Relaxed structures from a DFT study of the Si vacancy at the 90° Shockley partial in Si (Fd-3m)

They can include metastable forms and reference structures, such as a clean host or a free molecule. Learned potentials proposed many of the starting structures, and made any amorphous part.

The defect in the dipole's cell (Si575), relaxed in r2SCAN:
575
Lattice="18.8602 -18.9094 0.0129 21.0645 18.9094 -0.0214 0 0 15.3992" pbc="T T T"
Si 19.641 -16.129 0.046
Si 15.086 -12.985 0.045
Si 23.902 -12.135 0.022
Si 19.506 -8.989 0.024
Si 8.267 -5.879 0.021
Si 15.1 -5.918 0.025
Si 28.355 -5.928 0.003
Si 28.391 -3.583 0.018
Si 8.188 -3.503 0.005
Si 15.184 -3.547 0.009
Si 3.681 -2.75 0.029
Si 17.745 -0.416 0.001
Si 1.084 0.413 0.046
Si 20.26 2.749 -0.005
Si 34.024 2.712 0.028
Si 7.33 2.801 0.007
Si 13.741 2.89 0.011
Si 22.512 3.544 -0.001
Si 15.952 3.596 -0.002
Si 36.232 3.559 0.025
Si 29.373 5.834 0.034
Si 16.011 5.934 0.002
Si 22.618 5.903 0.001
Si 31.624 6.648 0.022
Si 18.222 6.707 -0.004
Si 24.864 6.679 0.009
Si 24.898 9.047 0.009
Si 18.242 9.054 -0.001
Si 13.839 9.82 0.017
Si 20.453 9.848 -0.003
Si 27.135 9.83 0.026
Si 13.826 12.154 0.049
Si 20.423 12.204 -0.003
Si 27.11 12.207 0.01
Si 16.02 12.94 -0.014
Si 22.633 12.996 0
Si 22.538 15.357 0.001
Si 18.104 16.138 -0.004
Si 21.802 -15.263 0.071
Si 21.685 -12.866 0.111
Si 17.305 -12.182 0.061
Si 10.599 -9.861 0.057
Si 17.301 -9.816 0.077
Si 12.861 -9.056 0.065
Si 3.345 -0.389 0.095
Si 7.628 0.437 0.076
Si 29.34 3.436 0.052
Si 30.603 -2.853 0.151
Si 13.351 0.606 0.26
Si 31.14 -0.609 0.661
Si 11.135 0.617 1.254
Si 33.342 -0.605 1.665
Si 11.729 -3.427 1.809
Si 23.326 0.394 1.85
Si 10.573 2.869 1.757
Si 25.004 -12.944 1.928
Si 27.159 -9.814 1.903
Si 29.385 -9.097 1.92
Si 22.795 -8.982 1.905
Si 29.398 -6.777 1.921
Si 9.447 -6.634 1.94
Si 22.899 -6.646 1.88
Si 18.461 -5.918 1.888
Si 25.097 -5.877 1.891
Si 11.703 -5.827 1.88
Si 18.545 -3.549 1.92
Si 25.161 -3.534 1.906
Si 33.748 -2.897 1.929
Si 27.374 -2.772 1.945
Si 14.069 -2.711 1.909
Si 20.782 -2.741 1.9
Si 21.055 -0.392 1.894
Si 27.623 -0.417 1.876
Si 37.716 0.418 1.927
Si 16.968 2.745 1.929
Si 23.625 2.743 1.911
Si 32.744 3.395 1.944
Si 19.193 3.542 1.924
Si 25.919 3.492 1.914
Si 6.215 3.622 1.91
Si 12.709 3.728 1.917
Si 32.74 5.812 1.942
Si 19.295 5.899 1.923
Si 25.993 5.87 1.924
Si 12.728 6.036 1.925
Si 14.945 6.734 1.928
Si 21.52 6.696 1.925
Si 8.326 6.773 1.86
Si 28.279 9.031 1.949
Si 14.946 9.063 1.939
Si 21.554 9.057 1.926
Si 17.147 9.845 1.925
Si 23.782 9.846 1.93
Si 17.117 12.189 1.924
Si 23.758 12.212 1.928
Si 19.31 12.987 1.923
Si 25.983 13.012 1.934
Si 19.213 15.339 1.918
Si 21.397 16.147 1.922
Si 21.082 18.508 1.937
Si 16.339 -16.124 1.962
Si 18.54 -15.309 1.972
Si 18.436 -12.939 1.994
Si 13.925 -12.245 1.975
Si 14.025 -9.856 2.015
Si 9.447 -9.039 1.962
Si 16.225 -6.709 1.961
Si 31.592 -6.015 2.013
Si 4.836 -3.53 1.957
Si 7.058 -2.698 1.963
Si 14.533 -0.381 2.006
Si 4.47 0.433 2.011
Si 16.753 0.386 1.951
Si 30.393 2.652 2.038
Si 4.059 2.786 1.953
Si 28.256 6.631 1.969
Si 20.565 -11.947 2.057
Si 20.507 -9.459 2.104
Si 16.348 -9.081 2.114
Si 31.575 -3.689 2.085
Si 6.785 -0.329 2.111
Si 29.817 0.344 2.323
Si 11.233 -0.341 3.462
Si 19.668 -6.99 3.597
Si 34.253 0.337 3.684
Si 9.46 3.687 3.692
Si 23.827 -9.829 3.836
Si 26.044 -9.063 3.832
Si 26.089 -6.738 3.83
Si 12.816 -6.637 3.833
Si 28.306 -6.041 3.843
Si 21.759 -5.912 3.782
Si 21.854 -3.553 3.811
Si 17.44 -2.772 3.846
Si 24.08 -2.762 3.826
Si 10.665 -2.65 3.756
Si 24.298 -0.406 3.81
Si 36.566 -0.418 3.788
Si 26.516 0.371 3.768
Si 20.273 2.745 3.845
Si 33.992 2.705 3.841
Si 13.683 2.778 3.823
Si 15.901 3.546 3.849
Si 22.525 3.539 3.838
Si 22.629 5.904 3.844
Si 9.437 6.012 3.76
Si 18.205 6.685 3.846
Si 24.878 6.684 3.845
Si 11.632 6.772 3.846
Si 18.234 9.037 3.846
Si 24.914 9.06 3.849
Si 20.415 12.194 3.849
Si 22.52 15.344 3.847
Si 18.108 16.144 3.84
Si 19.642 -16.144 3.892
Si 21.811 -15.304 3.88
Si 15.07 -13.008 3.899
Si 21.69 -12.939 3.885
Si 17.304 -12.23 3.938
Si 23.894 -12.173 3.857
Si 10.57 -9.871 3.878
Si 12.81 -9.037 3.873
Si 15.085 -5.89 3.866
Si 8.33 -5.801 3.872
Si 28.33 -3.734 3.853
Si 34.817 -3.613 3.879
Si 15.144 -3.511 3.866
Si 8.314 -3.384 3.86
Si 3.657 -2.761 3.872
Si 3.333 -0.4 3.881
Si 17.733 -0.414 3.91
Si 1.102 0.407 3.859
Si 13.432 0.42 3.897
Si 20 0.391 3.856
Si 26.988 2.699 3.875
Si 7.285 2.901 3.859
Si 36.219 3.533 3.859
Si 29.361 5.823 3.925
Si 15.989 5.9 3.852
Si 31.616 6.635 3.871
Si 11.623 9.092 3.851
Si 13.845 9.813 3.871
Si 20.444 9.837 3.851
Si 27.157 9.861 3.863
Si 13.839 12.136 3.903
Si 27.152 12.254 3.854
Si 16.018 12.953 3.859
Si 22.622 12.986 3.85
Si 30.465 -2.874 4.021
Si 29.327 3.423 3.984
Si 17.584 -9.895 4.123
Si 7.697 0.611 4.126
Si 29.906 -0.624 4.528
Si 9.903 0.61 5.122
Si 27.689 -0.624 5.515
Si 20.204 -9.885 5.632
Si 18.522 -6.107 5.606
Si 10.439 2.854 5.625
Si 27.163 -9.824 5.744
Si 22.536 -9.08 5.661
Si 22.773 -6.739 5.728
Si 24.995 -5.965 5.747
Si 18.577 -3.678 5.695
Si 11.719 -3.438 5.739
Si 20.787 -2.779 5.743
Si 33.412 -0.434 5.717
Si 37.688 0.379 5.717
Si 12.654 3.581 5.749
Si 8.337 6.753 5.708
Si 16.284 -16.177 5.81
Si 18.494 -15.406 5.829
Si 18.391 -13.069 5.847
Si 24.999 -12.932 5.789
Si 13.937 -12.22 5.817
Si 20.561 -12.207 5.818
Si 13.931 -9.851 5.796
Si 16.179 -9.09 5.838
Si 29.376 -9.066 5.784
Si 9.444 -9.047 5.802
Si 16.228 -6.728 5.76
Si 29.393 -6.745 5.79
Si 9.445 -6.645 5.793
Si 31.599 -6.006 5.837
Si 11.696 -5.836 5.767
Si 25.075 -3.624 5.758
Si 4.821 -3.549 5.787
Si 27.288 -2.908 5.756
Si 33.703 -2.797 5.783
Si 7.029 -2.702 5.776
Si 14.03 -2.707 5.811
Si 21.066 -0.42 5.768
Si 4.311 0.423 5.83
Si 16.596 0.392 5.829
Si 23.304 0.396 5.757
Si 16.956 2.738 5.774
Si 23.6 2.748 5.772
Si 4.064 2.794 5.79
Si 19.189 3.535 5.766
Si 25.875 3.526 5.778
Si 32.859 3.501 5.799
Si 6.224 3.642 5.802
Si 12.695 5.927 5.756
Si 19.294 5.896 5.77
Si 25.975 5.893 5.781
Si 32.781 5.874 5.795
Si 14.91 6.691 5.777
Si 21.523 6.687 5.77
Si 28.232 6.665 5.818
Si 14.929 9.031 5.792
Si 21.556 9.048 5.773
Si 28.268 9.051 5.795
Si 17.139 9.813 5.772
Si 23.783 9.834 5.776
Si 17.12 12.155 5.77
Si 23.754 12.2 5.773
Si 19.305 12.986 5.772
Si 25.976 12.995 5.777
Si 19.215 15.344 5.769
Si 21.404 16.145 5.774
Si 21.1 18.508 5.755
Si 31.578 -3.683 5.893
Si 6.52 -0.366 5.887
Si 14.271 -0.344 5.94
Si 30.635 2.674 5.893
Si 31.226 0.365 6.176
Si 9.811 -0.372 7.309
Si 26.775 0.327 7.53
Si 23.756 -9.812 7.613
Si 26.008 -9.043 7.632
Si 17.478 -2.833 7.637
Si 10.414 -2.681 7.595
Si 24.452 -0.417 7.625
Si 34.512 0.364 7.609
Si 9.456 3.679 7.584
Si 9.427 6.002 7.633
Si 19.635 -16.17 7.75
Si 21.811 -15.342 7.732
Si 15.062 -13.011 7.75
Si 21.708 -12.983 7.737
Si 23.886 -12.149 7.699
Si 10.56 -9.865 7.732
Si 12.8 -9.058 7.72
Si 19.441 -9.089 7.715
Si 12.839 -6.674 7.672
Si 19.514 -6.733 7.653
Si 26.105 -6.706 7.67
Si 8.267 -5.881 7.716
Si 15.106 -5.918 7.686
Si 21.734 -5.919 7.668
Si 28.323 -5.941 7.705
Si 15.188 -3.553 7.688
Si 21.85 -3.558 7.681
Si 28.376 -3.594 7.718
Si 34.806 -3.638 7.684
Si 8.189 -3.506 7.703
Si 3.684 -2.754 7.728
Si 24.083 -2.76 7.681
Si 17.756 -0.459 7.671
Si 36.72 -0.42 7.677
Si 1.081 0.383 7.748
Si 19.981 0.384 7.671
Si 20.261 2.738 7.691
Si 27.025 2.69 7.664
Si 34.009 2.697 7.729
Si 7.329 2.798 7.701
Si 13.74 2.89 7.71
Si 29.333 3.43 7.75
Si 22.51 3.54 7.696
Si 36.217 3.536 7.728
Si 15.951 3.597 7.694
Si 29.363 5.829 7.731
Si 16.011 5.934 7.701
Si 22.618 5.9 7.7
Si 31.61 6.642 7.717
Si 11.634 6.738 7.675
Si 18.223 6.707 7.696
Si 24.864 6.678 7.708
Si 24.897 9.046 7.707
Si 11.627 9.06 7.678
Si 18.245 9.054 7.701
Si 13.837 9.819 7.717
Si 20.456 9.848 7.698
Si 27.135 9.83 7.723
Si 13.824 12.152 7.75
Si 20.424 12.204 7.697
Si 27.109 12.207 7.709
Si 16.018 12.936 7.685
Si 22.634 12.996 7.7
Si 22.539 15.355 7.701
Si 18.103 16.126 7.696
Si 17.279 -12.22 7.759
Si 17.223 -9.853 7.802
Si 3.349 -0.395 7.791
Si 7.625 0.434 7.774
Si 30.592 -2.861 7.851
Si 13.349 0.606 7.956
Si 31.132 -0.617 8.36
Si 11.134 0.616 8.953
Si 33.335 -0.613 9.367
Si 11.73 -3.428 9.502
Si 23.32 0.388 9.548
Si 10.57 2.868 9.457
Si 25.001 -12.945 9.612
Si 20.579 -9.856 9.639
Si 27.128 -9.816 9.562
Si 29.362 -9.099 9.598
Si 22.776 -9.044 9.602
Si 29.39 -6.78 9.614
Si 16.169 -6.695 9.644
Si 22.825 -6.694 9.597
Si 9.447 -6.635 9.635
Si 18.416 -5.922 9.583
Si 25.041 -5.912 9.6
Si 11.704 -5.827 9.568
Si 18.524 -3.56 9.609
Si 25.138 -3.56 9.608
Si 33.746 -2.903 9.628
Si 20.771 -2.758 9.602
Si 27.354 -2.788 9.645
Si 14.072 -2.713 9.594
Si 21.049 -0.406 9.593
Si 27.611 -0.431 9.576
Si 16.758 0.37 9.623
Si 37.707 0.396 9.626
Si 16.971 2.733 9.613
Si 23.622 2.738 9.609
Si 4.065 2.771 9.648
Si 32.729 3.382 9.644
Si 19.193 3.539 9.618
Si 25.916 3.49 9.612
Si 6.214 3.62 9.603
Si 12.707 3.725 9.616
Si 32.717 5.797 9.641
Si 19.296 5.897 9.62
Si 25.991 5.868 9.623
Si 12.725 6.033 9.624
Si 14.942 6.732 9.627
Si 21.521 6.696 9.624
Si 8.321 6.773 9.551
Si 28.275 9.03 9.648
Si 14.945 9.06 9.637
Si 21.558 9.057 9.627
Si 17.146 9.843 9.624
Si 23.787 9.847 9.631
Si 17.117 12.187 9.623
Si 23.76 12.213 9.629
Si 19.31 12.984 9.624
Si 25.985 13.012 9.636
Si 19.211 15.334 9.621
Si 21.397 16.139 9.626
Si 21.079 18.496 9.644
Si 16.319 -16.154 9.663
Si 18.519 -15.353 9.671
Si 18.412 -12.999 9.678
Si 13.891 -12.261 9.669
Si 20.615 -12.204 9.67
Si 13.88 -9.869 9.669
Si 16.11 -9.068 9.711
Si 9.441 -9.04 9.659
Si 31.586 -6.018 9.71
Si 4.837 -3.529 9.659
Si 7.062 -2.701 9.663
Si 14.534 -0.384 9.697
Si 4.474 0.422 9.712
Si 30.382 2.644 9.736
Si 28.253 6.63 9.669
Si 31.571 -3.693 9.783
Si 6.788 -0.333 9.811
Si 29.807 0.337 10.019
Si 11.235 -0.343 11.162
Si 34.251 0.334 11.383
Si 9.456 3.689 11.391
Si 23.878 -9.845 11.524
Si 26.075 -9.067 11.518
Si 19.524 -6.699 11.506
Si 26.09 -6.739 11.524
Si 12.798 -6.632 11.533
Si 28.306 -6.04 11.537
Si 21.746 -5.901 11.522
Si 21.851 -3.547 11.524
Si 24.077 -2.757 11.528
Si 10.671 -2.652 11.455
Si 17.423 -2.741 11.532
Si 24.296 -0.403 11.51
Si 36.564 -0.42 11.496
Si 26.514 0.37 11.467
Si 20.273 2.748 11.541
Si 33.985 2.701 11.541
Si 13.683 2.774 11.521
Si 15.905 3.535 11.54
Si 22.525 3.541 11.535
Si 15.991 5.892 11.547
Si 22.631 5.905 11.543
Si 9.43 6.015 11.458
Si 18.205 6.683 11.544
Si 24.879 6.685 11.546
Si 11.627 6.771 11.543
Si 18.233 9.035 11.545
Si 11.609 9.091 11.536
Si 18.107 16.143 11.543
Si 19.643 -16.144 11.595
Si 21.825 -15.332 11.592
Si 15.062 -13.014 11.588
Si 21.724 -12.984 11.598
Si 17.284 -12.216 11.6
Si 23.914 -12.186 11.557
Si 10.551 -9.87 11.587
Si 17.26 -9.851 11.615
Si 19.478 -9.055 11.566
Si 12.776 -9.031 11.583
Si 15.059 -5.872 11.565
Si 8.336 -5.801 11.574
Si 28.331 -3.732 11.551
Si 34.816 -3.615 11.579
Si 15.133 -3.496 11.564
Si 8.317 -3.384 11.561
Si 3.658 -2.755 11.576
Si 3.336 -0.39 11.59
Si 17.726 -0.395 11.597
Si 1.101 0.407 11.561
Si 13.437 0.414 11.594
Si 19.998 0.396 11.551
Si 26.987 2.699 11.574
Si 7.281 2.904 11.558
Si 36.208 3.529 11.557
Si 29.358 5.821 11.626
Si 31.61 6.634 11.575
Si 24.921 9.062 11.552
Si 13.836 9.81 11.564
Si 20.444 9.837 11.551
Si 27.165 9.862 11.569
Si 13.839 12.133 11.598
Si 20.416 12.194 11.55
Si 27.157 12.255 11.555
Si 16.018 12.952 11.557
Si 22.624 12.987 11.552
Si 22.523 15.346 11.551
Si 30.466 -2.872 11.718
Si 29.324 3.421 11.684
Si 7.697 0.613 11.826
Si 29.912 -0.619 12.226
Si 9.904 0.61 12.821
Si 27.697 -0.612 13.213
Si 10.438 2.856 13.323
Si 27.179 -9.823 13.446
Si 22.823 -6.7 13.447
Si 18.424 -5.881 13.413
Si 25.034 -5.936 13.449
Si 18.536 -3.532 13.443
Si 11.719 -3.438 13.444
Si 20.787 -2.742 13.45
Si 33.417 -0.43 13.42
Si 37.697 0.398 13.415
Si 12.654 3.58 13.447
Si 8.341 6.755 13.413
Si 16.301 -16.151 13.506
Si 18.507 -15.347 13.518
Si 18.411 -12.988 13.529
Si 25.003 -12.931 13.503
Si 13.947 -12.204 13.514
Si 20.614 -12.181 13.526
Si 13.931 -9.828 13.506
Si 20.593 -9.831 13.499
Si 29.388 -9.065 13.482
Si 9.457 -9.046 13.523
Si 16.164 -9.044 13.542
Si 22.795 -9.044 13.451
Si 16.19 -6.679 13.478
Si 29.402 -6.743 13.483
Si 9.447 -6.644 13.499
Si 31.606 -6.003 13.531
Si 11.697 -5.836 13.478
Si 25.095 -3.602 13.458
Si 4.822 -3.546 13.489
Si 27.303 -2.894 13.456
Si 33.706 -2.794 13.483
Si 7.029 -2.697 13.477
Si 14.03 -2.707 13.521
Si 21.068 -0.395 13.47
Si 4.309 0.441 13.545
Si 16.594 0.397 13.531
Si 23.307 0.409 13.457
Si 16.955 2.741 13.474
Si 4.057 2.819 13.525
Si 23.603 2.757 13.471
Si 19.189 3.537 13.464
Si 25.878 3.531 13.478
Si 32.862 3.509 13.5
Si 6.225 3.644 13.506
Si 12.693 5.927 13.454
Si 19.294 5.896 13.469
Si 25.978 5.897 13.483
Si 32.791 5.883 13.495
Si 14.91 6.686 13.473
Si 21.523 6.688 13.47
Si 28.236 6.667 13.521
Si 14.923 9.028 13.486
Si 21.556 9.048 13.473
Si 28.278 9.053 13.507
Si 17.134 9.812 13.469
Si 23.784 9.835 13.476
Si 17.119 12.155 13.469
Si 23.756 12.2 13.473
Si 19.305 12.987 13.472
Si 25.978 12.997 13.478
Si 19.215 15.346 13.472
Si 21.403 16.151 13.476
Si 21.103 18.516 13.46
Si 31.581 -3.68 13.59
Si 6.519 -0.358 13.59
Si 14.271 -0.343 13.644
Si 30.638 2.68 13.594
Si 31.231 0.37 13.875
Si 9.812 -0.37 15.009
Si 26.784 0.338 15.229
Si 19.523 -6.644 15.328
Si 10.414 -2.679 15.299
Si 24.461 -0.401 15.323
Si 34.521 0.375 15.308
Si 9.458 3.68 15.286
Si 9.429 6.003 15.339
Si 23.882 -9.798 15.385
Si 26.095 -9.026 15.374
Si 12.841 -6.673 15.392
Si 26.146 -6.688 15.368
Si 21.762 -5.881 15.371
Si 34.809 -3.633 15.384
Si 21.864 -3.527 15.376
Si 17.455 -2.77 15.385
Si 24.098 -2.741 15.378
Si 36.73 -0.404 15.376
Si 19.98 0.399 15.377
Si 27.031 2.698 15.364
Si 11.637 6.739 15.376
Si 11.629 9.061 15.383
